Relaxed point defects in AgCuZnSiTe4 (I-4)

Each is one defect in a periodic cell, named by the atoms that it adds and removes. Nearby atoms may have rearranged, and its site needn't be the most stable one. Unless it was free, the lattice is the bulk crystal's, which may come from another functional.

Si in place of one Zn atom (Ag16Cu16Si17Te64Zn15, charge +1, atomic moments summing to 0.6 μB), relaxed in r2SCAN+rVV10:
128
Lattice="12.076 12.076 0 -12.076 12.076 0 0 12.076 12.1759" pbc="T T T"
Te -1.74 4.586 1.534
Te -4.445 7.616 1.517
Te 1.622 7.572 1.519
Te -7.637 10.495 1.518
Te -1.649 10.547 1.528
Te 4.397 10.543 1.54
Te -10.351 13.526 1.548
Te -4.394 13.601 1.527
Te 1.642 13.61 1.527
Te 7.673 13.624 1.526
Te -7.673 16.565 1.523
Te -1.639 16.579 1.535
Te 4.394 16.588 1.531
Te -4.392 19.648 1.535
Te 1.646 19.64 1.528
Te -1.62 22.616 1.527
Si 0.017 3.034 2.893
Si 3.021 6.033 2.985
Zn -0.007 9.08 3.037
Zn 6.049 9.062 3.035
Si -3.02 12.07 3.041
Si 3.014 12.077 3.035
Si 9.065 12.079 2.987
Zn -6.01 15.09 3.04
Zn 0.01 15.097 3.04
Zn 6.021 15.108 3.043
Si -3.012 18.107 3.036
Si 3.022 18.111 3.042
Zn 0.019 21.115 3.043
Si 8.968 18.195 3.062
Zn 6.042 21.134 3.065
Si 3.109 24.06 3.068
Te -1.502 7.435 4.533
Te 1.485 10.705 4.545
Te -7.498 13.446 4.544
Te -1.489 13.457 4.534
Te 4.546 13.456 4.534
Te -10.635 16.699 4.532
Te -4.548 16.74 4.545
Te 1.489 16.742 4.548
Te -7.553 19.468 4.531
Te -1.486 19.491 4.537
Te 4.545 19.496 4.548
Te -4.518 22.812 4.547
Te -1.424 25.59 4.504
Te -4.549 10.703 4.558
Te 7.501 16.752 4.558
Te 1.498 22.762 4.551
Ag 3.013 9.042 6.073
Cu -6.027 12.076 6.101
Cu -0.008 12.077 6.077
Cu 6.031 12.077 6.073
Ag -3.018 15.081 6.078
Ag 3.017 15.081 6.078
Ag 9.066 15.097 6.068
Cu -6.051 18.107 6.069
Cu -0.004 18.112 6.079
Cu 6.016 18.118 6.102
Cu 12.031 18.093 6.073
Ag -3.02 21.117 6.076
Ag 3.02 21.113 6.105
Ag 9.055 21.13 6.1
Cu 0.026 24.175 6.075
Ag 3.009 27.129 6.065
Te -1.373 10.596 7.624
Te -4.648 13.567 7.634
Te 1.375 13.565 7.619
Te -7.426 16.617 7.598
Te -1.374 16.624 7.615
Te 4.647 16.627 7.628
Te -10.708 19.59 7.601
Te -4.668 19.6 7.604
Te 1.375 19.593 7.632
Te 7.412 19.603 7.628
Te -7.415 22.66 7.6
Te -1.374 22.673 7.597
Te 4.667 22.664 7.623
Te -4.661 25.645 7.609
Te 1.389 25.639 7.648
Te -1.392 28.701 7.643
Zn -3.007 12.079 9.132
Zn 3.024 12.075 9.109
Si -6.037 15.092 9.122
Si 0.001 15.092 9.12
Si 6.041 15.105 9.122
Zn -9.059 18.107 9.105
Zn -3.012 18.122 9.108
Zn 3.023 18.118 9.138
Zn 9.047 18.129 9.141
Si -6.039 21.128 9.111
Si 0.009 21.139 9.121
Si 6.041 21.132 9.132
Si 12.069 21.125 9.12
Zn 3.045 24.147 9.139
Zn -3.006 24.163 9.113
Si 0.001 27.168 9.141
Te -1.525 13.726 10.641
Te -4.506 16.495 10.616
Te 1.528 16.467 10.631
Te -7.577 19.752 10.61
Te -1.541 19.768 10.623
Te 4.506 19.762 10.639
Te -10.533 22.506 10.616
Te -4.502 22.516 10.6
Te 1.533 22.519 10.628
Te 7.573 22.516 10.627
Te -7.559 25.781 10.623
Te -1.534 25.795 10.639
Te 4.513 25.802 10.642
Te -4.507 28.549 10.633
Te 1.534 28.556 10.626
Te -1.53 31.835 10.64
Ag 0.013 12.071 12.159
Cu -3.032 15.098 12.155
Cu 3.015 15.077 12.161
Ag -0.017 18.092 12.155
Cu -3.031 21.142 12.158
Cu 3.014 21.136 12.169
Cu 9.052 21.133 12.169
Ag -6.024 24.129 12.162
Ag 0 24.142 12.174
Ag 6.037 24.136 12.171
Cu -3.023 27.168 12.173
Cu 3.014 27.172 12.169
Ag -6.033 30.184 12.169
Ag -0.002 30.175 12.173
Ag 6.022 30.18 12.156
Cu 3.015 33.191 12.157

Si in place of one Zn atom (Ag6Cu6Si7Te24Zn5, charge +2), relaxed in HSE06:
48
Lattice="3.019 -9.057 -6.088 3.019 9.057 -6.088 9.057 -3.019 6.088" pbc="T T T"
Zn 6.047 -3.02 -9.132
Si 9.065 -0.004 -9.06
Te 4.545 -4.668 -7.652
Te 4.607 1.449 -7.666
Te 7.527 -1.364 -7.619
Cu 6.007 -6.037 -6.079
Ag 9.044 -3.045 -6.106
Cu 6.045 0.028 -6.085
Cu 12.094 -0.035 -6.084
Ag 3.025 3.02 -6.083
Ag 9.02 2.978 -6.078
Cu 6.018 6.003 -6.08
Te 13.465 -4.541 -4.55
Te 4.632 -1.492 -4.566
Te 4.59 -7.491 -4.498
Te 7.411 -4.562 -4.534
Te 10.682 -1.505 -4.54
Te 7.378 1.506 -4.492
Te 4.659 4.522 -4.518
Si 6.048 -2.999 -3.128
Si 12.095 -3.012 -3.118
Si 3.03 -6.03 -3.036
Zn 9.118 -6.025 -3.044
Zn 3.018 0.045 -3.048
Zn 9.031 -0.008 -3.03
Si 6.023 3.035 -3.01
Si 12.074 3.02 -2.98
Te 10.569 -10.421 -1.595
Te 4.478 -4.44 -1.591
Te 7.572 4.401 -1.555
Te 7.582 -7.664 -1.53
Te 10.619 -4.339 -1.547
Te 7.509 -1.695 -1.54
Te 1.546 -1.64 -1.542
Te 4.512 1.647 -1.522
Te 10.557 1.628 -1.54
Ag 12.077 -6.07 -0.023
Cu 9.054 -3.031 -0.01
Ag 6.035 -0.007 0.007
Cu 9.055 3.017 -0.009
Te 7.724 -4.582 1.531
Te 4.342 -1.485 1.549
Te 10.417 -1.52 1.532
Te 7.69 1.516 1.536
Te 10.492 -7.621 1.589
Zn 6.046 -3.029 3.021
Si 9.073 0.018 3.018
Ag 9.035 -3.011 6.057

Si in place of one Zn atom (Ag6Cu6Si7Te24Zn5, charge +1, atomic moments summing to 0.5 μB), relaxed in HSE06:
48
Lattice="3.019 -9.057 -6.088 3.019 9.057 -6.088 9.057 -3.019 6.088" pbc="T T T"
Zn 6.04 -3.021 -9.114
Si 9.137 -0.078 -9.107
Te 4.626 1.464 -7.69
Te 4.539 -4.675 -7.629
Te 7.55 -1.373 -7.636
Ag 3.02 -9.037 -6.08
Cu 6.019 -6.062 -6.078
Ag 9.041 -3.039 -6.088
Cu 6.053 0.025 -6.103
Ag 9.016 2.981 -6.118
Cu 5.998 5.999 -6.105
Te 4.639 -1.497 -4.574
Te 4.723 -7.607 -4.483
Te 7.4 -4.558 -4.532
Te 13.457 -4.531 -4.532
Te 10.694 -1.499 -4.542
Te 7.384 1.512 -4.511
Te 4.65 4.522 -4.517
Si 3.023 -6.025 -3.208
Si 6.022 -3.015 -3.112
Si 12.1 -2.99 -3.09
Zn 3.006 0.03 -3.059
Zn 9.096 -6.026 -3.033
Zn 9.039 0.004 -3.042
Si 6.03 3.034 -3.018
Si 11.988 3.109 -3.02
Zn 9.057 6.04 -3.04
Te 10.569 -10.421 -1.553
Te 4.442 -4.453 -1.623
Te 7.515 -1.682 -1.567
Te 1.51 -1.625 -1.557
Te 7.585 -7.69 -1.545
Te 10.607 -4.337 -1.549
Te 4.516 1.64 -1.544
Te 10.537 1.659 -1.549
Te 7.561 4.391 -1.536
Cu 9.076 -9.057 0.017
Ag 12.051 -6.074 -0.008
Cu 9.047 -3.014 -0.013
Ag 6.042 -0.006 0.002
Ag 12.08 0.009 -0.026
Cu 9.05 3.015 0.017
Te 7.625 -4.496 1.516
Te 4.411 -1.571 1.528
Te 10.413 -1.5 1.531
Te 10.354 -7.484 1.604
Te 7.683 1.511 1.56
Si 9.061 0.009 3.044

Si in place of one Zn atom (Ag6Cu6Si7Te24Zn5), loosely relaxed in HSE06:
48
Lattice="3.019 -9.057 -6.088 3.019 9.057 -6.088 9.057 -3.019 6.088" pbc="T T T"
Zn 6.014 -2.983 -9.072
Si 4.914 4.186 -7.939
Te 4.661 1.366 -7.82
Te 4.559 -4.706 -7.612
Te 7.589 -1.377 -7.648
Cu 6.026 5.874 -6.215
Ag 3.015 -3.076 -6.063
Ag 9.084 -3.078 -6.145
Cu 12.112 -0.059 -6.088
Cu 6.056 0.011 -6.122
Ag 3.106 2.859 -6.12
Ag 3.131 -9.037 -5.966
Cu 6.019 -6.121 -6.038
Te 7.422 -4.537 -4.562
Te 4.669 -1.488 -4.58
Te 10.7 -1.54 -4.557
Te 7.414 1.513 -4.562
Te 13.443 -4.549 -4.542
Te 4.644 4.505 -4.485
Te 4.662 -7.484 -4.38
Si 6.05 -9.069 -3.127
Zn 9.053 -6.048 -3.054
Si 6.099 -2.957 -3.111
Si 12.066 -3.033 -3.057
Zn 3.08 0.03 -3.056
Zn 9.085 0.008 -3.089
Si 6.069 3.007 -3.036
Te 4.599 -4.44 -1.712
Te 7.615 -7.755 -1.583
Te 10.573 -4.416 -1.551
Te 1.514 -1.633 -1.6
Te 7.589 -1.605 -1.581
Te 10.634 1.629 -1.57
Te 7.626 4.335 -1.555
Te 10.632 -10.484 -1.532
Te 4.553 1.651 -1.537
Ag 6.063 -6.107 -0.077
Cu 9.07 -3.007 -0.033
Ag 6.016 -0.057 0.018
Cu 9.093 2.943 0.022
Te 7.575 -4.439 1.476
Te 4.343 -1.598 1.497
Te 10.343 -7.498 1.635
Te 10.431 -1.525 1.556
Te 7.684 1.467 1.557
Si 8.941 -5.897 2.969
Zn 5.997 -2.959 3.043
Si 9.072 -0.006 3.056

Zn in place of one Si atom (Ag16Cu16Si15Te64Zn17, charge -2), relaxed in r2SCAN+rVV10:
128
Lattice="12.076 12.076 0 -12.076 12.076 0 0 12.076 12.1759" pbc="T T T"
Ag -0.005 6.029 0.007
Cu -3.025 9.067 -0.001
Cu -9.061 15.095 0.009
Cu 3.038 15.128 0.002
Cu 9.052 15.098 0.006
Cu 3.018 21.129 0.004
Ag 0.005 24.14 0.009
Te -4.401 7.575 1.529
Te 1.646 7.575 1.537
Te -7.673 10.547 1.539
Te 4.396 10.548 1.543
Te 1.654 13.609 1.506
Te 7.682 13.603 1.542
Te -7.674 16.588 1.547
Te -1.651 16.577 1.507
Te -4.394 19.64 1.539
Te -1.641 22.614 1.545
Te -1.637 4.503 1.557
Te -1.643 10.551 1.551
Te -10.441 13.617 1.556
Te -4.412 13.613 1.564
Te 4.419 16.577 1.569
Te 1.649 19.642 1.55
Si -3.021 6.048 3.043
Zn -6.03 9.063 3.045
Zn -0.001 9.069 3.034
Si -3.027 12.072 3.046
Si 3.009 12.087 3.036
Zn 0.008 15.099 3.004
Si -3.009 18.091 3.037
Si 3.033 18.115 3.048
Zn -6.032 21.132 3.045
Zn 0.019 21.126 3.041
Zn -6.042 15.084 3.057
Zn 6.055 15.104 3.053
Si -9.075 18.098 3.056
Si 3.02 24.142 3.05
Si -3.003 24.155 3.056
Zn -0.001 27.172 3.095
Te -1.486 7.442 4.516
Te -7.534 13.454 4.542
Te -1.481 13.462 4.532
Te 4.552 13.455 4.543
Te 1.485 16.74 4.543
Te 7.525 16.748 4.544
Te -7.532 19.493 4.545
Te -1.492 19.494 4.541
Te 1.477 22.763 4.535
Te -4.554 10.7 4.564
Te 1.491 10.7 4.553
Te -4.561 16.743 4.56
Te -10.601 16.754 4.593
Te 4.555 19.505 4.553
Te -4.55 22.779 4.556
Te -1.492 25.52 4.582
Cu -0.005 12.075 6.084
Cu 6.032 12.076 6.095
Ag -3.021 15.079 6.081
Ag 3.022 15.09 6.086
Ag 9.053 15.105 6.098
Cu -6.055 18.11 6.1
Cu -0.003 18.116 6.085
Cu 6.041 18.119 6.091
Cu 12.027 18.139 6.091
Ag -9.073 21.108 6.105
Ag -3.014 21.123 6.1
Ag 3.017 21.133 6.091
Ag 9.055 21.113 6.094
Cu 0.026 24.132 6.098
Cu 6.025 24.152 6.092
Ag 3.009 27.145 6.1
Te -1.373 10.587 7.629
Te -4.661 13.564 7.633
Te 1.38 13.565 7.632
Te -7.426 16.631 7.638
Te -1.378 16.627 7.627
Te 4.662 16.633 7.627
Te -10.7 19.585 7.647
Te -4.668 19.606 7.635
Te 1.374 19.608 7.634
Te 7.417 19.6 7.644
Te -7.414 22.657 7.629
Te -1.386 22.674 7.635
Te 4.662 22.665 7.636
Te -4.663 25.64 7.633
Te 1.409 25.598 7.603
Te -1.412 28.741 7.596
Zn -3.015 12.072 9.13
Si 0.002 15.094 9.134
Zn -3.022 18.123 9.137
Zn 3.029 18.126 9.128
Si 6.041 21.131 9.114
Si -0.005 21.151 9.135
Zn -9.042 24.149 9.137
Zn 2.982 24.187 9.06
Si -6.021 27.174 9.134
Zn 0.003 27.171 9.131
Si 6.019 27.167 9.133
Zn -2.96 30.167 9.071
Si 0.007 33.191 9.136
Si -6.037 21.133 9.155
Zn -2.986 24.206 9.201
Zn 2.993 30.15 9.218
Te -1.531 13.722 10.644
Te -4.509 16.474 10.63
Te 1.532 16.478 10.633
Te -7.567 19.765 10.639
Te -1.535 19.761 10.643
Te 4.513 19.762 10.639
Te -10.54 22.515 10.635
Te -4.505 22.517 10.623
Te 1.537 22.516 10.626
Te 7.569 22.508 10.629
Te -7.57 25.801 10.641
Te 4.497 25.796 10.635
Te -4.49 28.552 10.622
Te -1.528 31.835 10.643
Te -1.568 25.764 10.667
Te 1.573 28.579 10.668
Cu 3.014 21.136 12.168
Cu 9.055 21.128 12.172
Ag -6.03 24.143 12.174
Ag -0.02 24.141 12.16
Ag 6.034 24.146 12.163
Cu -3.042 27.13 12.173
Ag -6.029 30.165 12.16
Ag 0.02 30.173 12.171
Ag 6.03 30.177 12.174

Zn in place of one Si atom (Ag16Cu16Si15Te64Zn17), relaxed in r2SCAN+rVV10:
128
Lattice="12.076 12.076 0 -12.076 12.076 0 0 12.076 12.1759" pbc="T T T"
Cu -3.02 3.028 0.005
Ag -6.034 6.042 0.001
Ag 0 6.038 0.006
Cu -9.053 9.06 0.005
Cu -3.024 9.077 0.004
Ag -12.066 12.074 0.007
Ag -6.024 12.076 -0.001
Cu -9.057 15.101 0.009
Cu -3.046 15.071 0.013
Ag 0.038 18.108 0
Te -4.391 7.58 1.535
Te 1.65 7.581 1.536
Te -7.662 10.548 1.537
Te -1.636 10.559 1.548
Te 4.404 10.558 1.538
Te 1.65 13.629 1.506
Te 7.689 13.609 1.54
Te -7.667 16.59 1.546
Te -1.642 16.59 1.508
Te -4.391 19.647 1.535
Te -1.633 22.62 1.541
Te -1.624 4.503 1.552
Te -10.43 13.618 1.551
Te -4.413 13.618 1.57
Te 4.423 16.59 1.555
Te 1.652 19.657 1.553
Si -3.008 6.04 3.041
Zn -6.028 9.063 3.049
Zn 0.008 9.073 3.029
Si 3.009 12.08 3.035
Zn -0.001 15.1 3.018
Zn 6.057 15.094 3.048
Si -3.015 18.092 3.04
Zn -6.029 21.127 3.042
Zn 0.009 21.124 3.046
Si 3.021 24.138 3.049
Si -3.028 12.07 3.053
Zn -6.047 15.082 3.065
Si -9.066 18.102 3.052
Si 3.022 18.109 3.056
Si -3.003 24.147 3.054
Zn 0.013 27.172 3.085
Te -1.482 7.455 4.519
Te -1.486 13.463 4.542
Te 4.546 13.467 4.543
Te -7.528 19.502 4.545
Te -1.497 19.498 4.546
Te 1.476 22.76 4.537
Te -4.561 10.701 4.573
Te 1.486 10.708 4.553
Te -7.541 13.456 4.551
Te -4.562 16.741 4.56
Te 1.473 16.741 4.555
Te -10.599 16.761 4.588
Te 7.518 16.755 4.553
Te 4.551 19.506 4.556
Te -4.554 22.782 4.556
Te -1.488 25.535 4.582
Cu -0.003 12.082 6.089
Cu 6.038 12.089 6.089
Ag -3.019 15.088 6.088
Ag 3.024 15.099 6.09
Ag 9.061 15.124 6.091
Cu -6.047 18.118 6.095
Cu -0.006 18.126 6.093
Cu 6.037 18.127 6.094
Cu 12.034 18.15 6.091
Ag -9.058 21.129 6.097
Ag -3.011 21.134 6.099
Ag 3.022 21.14 6.096
Ag 9.056 21.121 6.096
Cu 0.032 24.137 6.097
Cu 6.022 24.158 6.097
Ag 3.003 27.155 6.105
Te -1.37 10.588 7.627
Te -4.655 13.565 7.632
Te 1.385 13.571 7.63
Te -7.42 16.638 7.63
Te -1.375 16.632 7.629
Te 4.667 16.635 7.631
Te -10.684 19.6 7.633
Te -4.657 19.607 7.632
Te 1.384 19.61 7.635
Te 7.42 19.606 7.642
Te -7.407 22.676 7.629
Te -1.375 22.683 7.636
Te 4.665 22.667 7.64
Te -4.641 25.647 7.627
Te 1.417 25.601 7.613
Te -1.402 28.761 7.599
Zn -3.009 12.074 9.131
Si 0.003 15.094 9.136
Zn -3.02 18.114 9.14
Zn 3.026 18.12 9.134
Si -6.038 21.129 9.145
Si -0.007 21.134 9.138
Si 6.039 21.129 9.126
Zn -9.046 24.154 9.139
Zn 2.98 24.162 9.071
Zn -0.013 27.143 9.133
Si -6.022 27.167 9.136
Si 6.023 27.164 9.13
Zn -2.97 30.176 9.078
Si 0.008 33.191 9.137
Zn -2.995 24.183 9.196
Zn 3.003 30.161 9.2
Te -1.531 13.725 10.646
Te -4.515 16.475 10.636
Te 1.531 16.48 10.639
Te -7.57 19.764 10.64
Te -1.544 19.761 10.649
Te 4.499 19.769 10.646
Te -10.54 22.516 10.64
Te -4.512 22.515 10.627
Te 1.516 22.528 10.637
Te 7.567 22.519 10.635
Te -7.569 25.802 10.644
Te 4.482 25.799 10.634
Te -4.494 28.562 10.625
Te -1.597 25.776 10.67
Te 1.564 28.592 10.654
Te -1.529 31.833 10.651
Cu 9.058 21.133 12.17
Cu 3.009 21.152 12.17
Ag -0.03 24.169 12.164
Ag 6.032 24.161 12.163
Cu 3.034 27.216 12.173
Ag -6.031 30.178 12.161

Zn in place of one Si atom (Ag16Cu16Si15Te64Zn17, charge -1, atomic moments summing to 0.7 μB), relaxed in r2SCAN+rVV10:
128
Lattice="12.076 12.076 0 -12.076 12.076 0 0 12.076 12.1759" pbc="T T T"
Cu -3.023 3.025 0.004
Ag -0.002 6.034 0.006
Cu -3.025 9.072 0.001
Ag -6.025 12.071 -0.001
Cu -9.058 15.097 0.01
Cu -3.038 15.062 0.006
Cu 3.02 21.131 0.004
Ag 0.008 24.141 0.007
Te -4.396 7.576 1.531
Te 1.649 7.578 1.537
Te -7.669 10.547 1.536
Te 4.401 10.551 1.541
Te 1.655 13.619 1.508
Te 7.686 13.605 1.54
Te -7.67 16.589 1.547
Te -1.645 16.584 1.507
Te -4.392 19.643 1.537
Te -1.637 22.617 1.543
Te -1.631 4.502 1.554
Te -1.638 10.553 1.551
Te -10.434 13.615 1.552
Te -4.41 13.615 1.566
Te 4.42 16.584 1.562
Te 1.65 19.649 1.55
Si -3.015 6.043 3.042
Zn -6.029 9.064 3.046
Zn 0.006 9.069 3.033
Si -3.026 12.072 3.05
Si 3.011 12.081 3.036
Zn 0.004 15.101 3.011
Si -3.011 18.093 3.039
Zn -6.029 21.128 3.043
Zn 0.014 21.125 3.043
Si 3.021 24.14 3.049
Zn -6.043 15.084 3.06
Zn 6.056 15.095 3.05
Si -9.069 18.101 3.054
Si 3.026 18.113 3.053
Si -3.003 24.15 3.056
Zn 0.008 27.171 3.088
Te -1.482 7.445 4.519
Te -7.536 13.455 4.546
Te -1.482 13.462 4.537
Te 4.55 13.46 4.544
Te 1.478 16.741 4.55
Te 7.52 16.75 4.549
Te -7.529 19.497 4.545
Te -1.494 19.497 4.543
Te 1.478 22.761 4.536
Te -4.557 10.701 4.568
Te 1.49 10.703 4.553
Te -4.56 16.743 4.558
Te -10.599 16.756 4.59
Te 4.553 19.505 4.554
Te -4.552 22.78 4.556
Te -1.489 25.528 4.582
Cu -0.004 12.078 6.087
Cu 6.037 12.083 6.092
Ag -3.02 15.084 6.083
Ag 3.024 15.095 6.088
Ag 9.056 15.114 6.095
Cu -6.05 18.115 6.096
Cu -0.004 18.123 6.089
Cu 6.039 18.124 6.094
Cu 12.024 18.135 6.091
Ag -9.066 21.116 6.101
Ag -3.011 21.13 6.1
Ag 3.02 21.137 6.094
Ag 9.055 21.115 6.094
Cu 0.03 24.135 6.097
Cu 6.024 24.155 6.094
Ag 3.007 27.15 6.101
Te -1.372 10.586 7.627
Te -4.659 13.565 7.631
Te 1.383 13.567 7.63
Te -7.422 16.635 7.631
Te -1.375 16.63 7.627
Te 4.666 16.633 7.63
Te -10.695 19.591 7.635
Te -4.662 19.607 7.633
Te 1.38 19.61 7.635
Te 7.421 19.601 7.645
Te -7.41 22.665 7.626
Te -1.378 22.68 7.636
Te 4.666 22.664 7.639
Te -4.65 25.642 7.633
Te 1.417 25.597 7.608
Te -1.406 28.746 7.603
Zn -3.012 12.074 9.13
Si 0.003 15.094 9.136
Zn -3.019 18.12 9.137
Zn 3.029 18.124 9.133
Si -6.038 21.131 9.148
Si -0.004 21.143 9.137
Si 6.042 21.129 9.122
Zn -9.042 24.151 9.137
Zn 2.983 24.169 9.067
Zn -0.002 27.146 9.135
Si -6.02 27.171 9.137
Si 6.021 27.167 9.131
Zn -2.964 30.171 9.079
Si 0.007 33.19 9.135
Zn -2.988 24.192 9.201
Zn 2.997 30.158 9.201
Te -1.53 13.722 10.646
Te -4.512 16.475 10.632
Te 1.533 16.479 10.638
Te -7.571 19.763 10.635
Te -1.539 19.763 10.646
Te 4.509 19.765 10.645
Te -10.54 22.513 10.635
Te -4.509 22.515 10.625
Te 1.528 22.522 10.633
Te 7.569 22.514 10.633
Te -7.568 25.801 10.643
Te 4.489 25.796 10.633
Te -4.49 28.554 10.626
Te -1.528 31.833 10.649
Te -1.579 25.766 10.673
Te 1.57 28.587 10.657
Cu 3.013 21.142 12.17
Cu 9.057 21.131 12.172
Ag -0.02 24.151 12.169
Ag 6.032 24.152 12.164
Cu 3.037 27.211 12.173
Ag -6.027 30.17 12.163
Ag 0.031 30.177 12.171
Ag 6.033 30.185 12.173

Zn in place of one Si atom (Ag6Cu6Si5Te24Zn7), relaxed in HSE06:
48
Lattice="3.019 -9.057 -6.088 3.019 9.057 -6.088 9.057 -3.019 6.088" pbc="T T T"
Zn 6.089 -3.044 -9.204
Si 9.08 -0.01 -9.11
Zn 6.041 3.034 -9.062
Te 4.594 -4.679 -7.663
Te 7.556 -1.429 -7.634
Te 4.542 1.339 -7.588
Ag 3.03 -3.073 -6.1
Ag 9.105 -3.025 -6.072
Cu 6.082 -0.045 -6.07
Cu 12.08 -0.012 -6.072
Ag 9.064 2.984 -6.097
Ag 3.024 9.045 -6.093
Cu 6.007 -6.086 -6.033
Te 7.438 1.46 -4.589
Te 4.612 4.596 -4.63
Te 4.629 -7.573 -4.46
Te 7.397 -4.525 -4.539
Te 13.456 -4.515 -4.497
Te 4.648 -1.525 -4.538
Te 10.729 -1.514 -4.494
Zn 9.074 -6.05 -3.085
Zn 9.005 0.022 -3.106
Si 6.035 -3.004 -3.038
Si 12.082 -3.032 -3.005
Zn 2.997 0.027 -3.024
Zn 6.015 3.062 -3.026
Zn 9.103 6.05 -2.978
Te 7.591 -7.687 -1.554
Te 1.505 -1.64 -1.578
Te 10.502 1.667 -1.58
Te 10.604 -10.387 -1.538
Te 4.543 -4.368 -1.516
Te 10.545 -4.416 -1.544
Te 7.546 -1.627 -1.546
Te 4.425 1.601 -1.545
Te 7.655 4.452 -1.518
Cu 3.003 -2.984 -0.013
Cu 9.046 -3.015 -0.009
Ag 5.974 0.011 0.004
Ag 12.058 0.031 -0.043
Cu 9.084 3.059 0.021
Te 7.674 -4.522 1.546
Te 10.416 -1.495 1.524
Te 7.701 1.506 1.522
Te 10.415 -7.568 1.591
Te 4.391 -1.545 1.601
Si 9.043 -6.019 3.034
Si 9.081 0.014 3.027

Zn in place of one Si atom (Ag6Cu6Si5Te24Zn7, charge -1, atomic moments summing to 0.7 μB), relaxed in HSE06:
48
Lattice="3.019 -9.057 -6.088 3.019 9.057 -6.088 9.057 -3.019 6.088" pbc="T T T"
Zn 6.099 -3.049 -9.2
Zn 6.05 3.034 -9.066
Te 4.572 -4.656 -7.646
Te 7.565 -1.409 -7.648
Te 4.543 1.352 -7.592
Cu 6.007 -6.08 -6.054
Ag 9.092 -3.026 -6.075
Cu 6.076 -0.043 -6.079
Ag 9.065 2.985 -6.109
Te 7.456 1.448 -4.593
Te 4.614 4.582 -4.614
Te 4.633 -7.56 -4.478
Te 7.388 -4.532 -4.54
Te 13.468 -4.516 -4.494
Te 4.649 -1.514 -4.527
Te 10.736 -1.508 -4.505
Zn 9.081 -6.04 -3.091
Zn 9.017 0.017 -3.116
Si 6.064 -9.058 -3.039
Si 6.039 -3.002 -3.04
Si 12.091 -3.021 -3.019
Zn 3.025 0.051 -2.996
Zn 6.028 3.027 -3.044
Zn 9.081 6.048 -2.979
Te 10.603 -10.384 -1.558
Te 7.596 -7.681 -1.573
Te 10.558 -4.398 -1.556
Te 1.506 -1.629 -1.588
Te 7.558 -1.639 -1.551
Te 10.511 1.669 -1.587
Te 4.54 -4.362 -1.522
Te 4.454 1.601 -1.511
Te 7.645 4.445 -1.52
Cu 9.066 -9.061 0.005
Ag 12.075 -6.068 -0.003
Cu 2.981 -2.992 -0.019
Cu 9.051 -3.019 -0.005
Ag 5.992 -0.016 0.008
Ag 12.049 0.031 -0.033
Cu 9.085 3.06 0.018
Te 7.671 -4.519 1.543
Te 10.417 -1.5 1.54
Te 7.7 1.503 1.519
Te 10.42 -7.561 1.586
Te 4.383 -1.542 1.587
Si 9.045 -6.013 3.031
Si 9.09 0.031 3.033
Ag 9.055 -3.024 6.078

Zn in place of one Si atom (Ag6Cu6Si5Te24Zn7, charge -2), relaxed in HSE06:
48
Lattice="3.019 -9.057 -6.088 3.019 9.057 -6.088 9.057 -3.019 6.088" pbc="T T T"
Zn 6.114 -3.044 -9.206
Si 9.065 -0.017 -9.128
Zn 6.035 3.019 -9.066
Te 7.557 -1.396 -7.655
Te 4.56 -4.647 -7.645
Te 4.532 1.355 -7.59
Cu 6 -6.084 -6.071
Ag 9.08 -3.024 -6.078
Cu 6.064 -0.046 -6.09
Cu 12.077 -0.005 -6.086
Ag 9.059 2.977 -6.107
Cu 5.995 6.067 -6.1
Te 7.447 1.44 -4.594
Te 4.61 4.573 -4.61
Te 4.633 -7.553 -4.485
Te 7.381 -4.535 -4.549
Te 13.462 -4.53 -4.495
Te 4.648 -1.513 -4.525
Te 10.723 -1.506 -4.506
Zn 9.078 -6.04 -3.105
Zn 9.019 0.029 -3.128
Zn 6.045 3.033 -3.054
Si 6.034 -3.013 -3.046
Si 12.101 -3.007 -3.039
Zn 3.038 0.057 -2.982
Si 12.05 3.027 -3.05
Zn 9.046 6.015 -2.959
Te 10.589 -10.394 -1.567
Te 7.59 -7.684 -1.589
Te 10.562 -4.391 -1.572
Te 7.563 -1.652 -1.563
Te 1.502 -1.631 -1.596
Te 10.532 1.651 -1.59
Te 4.528 -4.367 -1.527
Te 4.466 1.607 -1.505
Te 7.62 4.443 -1.498
Ag 12.064 -6.058 -0.002
Cu 9.05 -3.028 -0.005
Ag 5.999 -0.027 -0.004
Ag 12.038 0.02 -0.022
Cu 9.088 3.051 0.002
Ag 12.068 6.03 -0.007
Te 7.67 -4.525 1.544
Te 7.705 1.503 1.508
Te 10.421 -7.56 1.58
Te 4.386 -1.54 1.582
Te 10.41 -1.506 1.553
Si 9.08 0.034 3.037
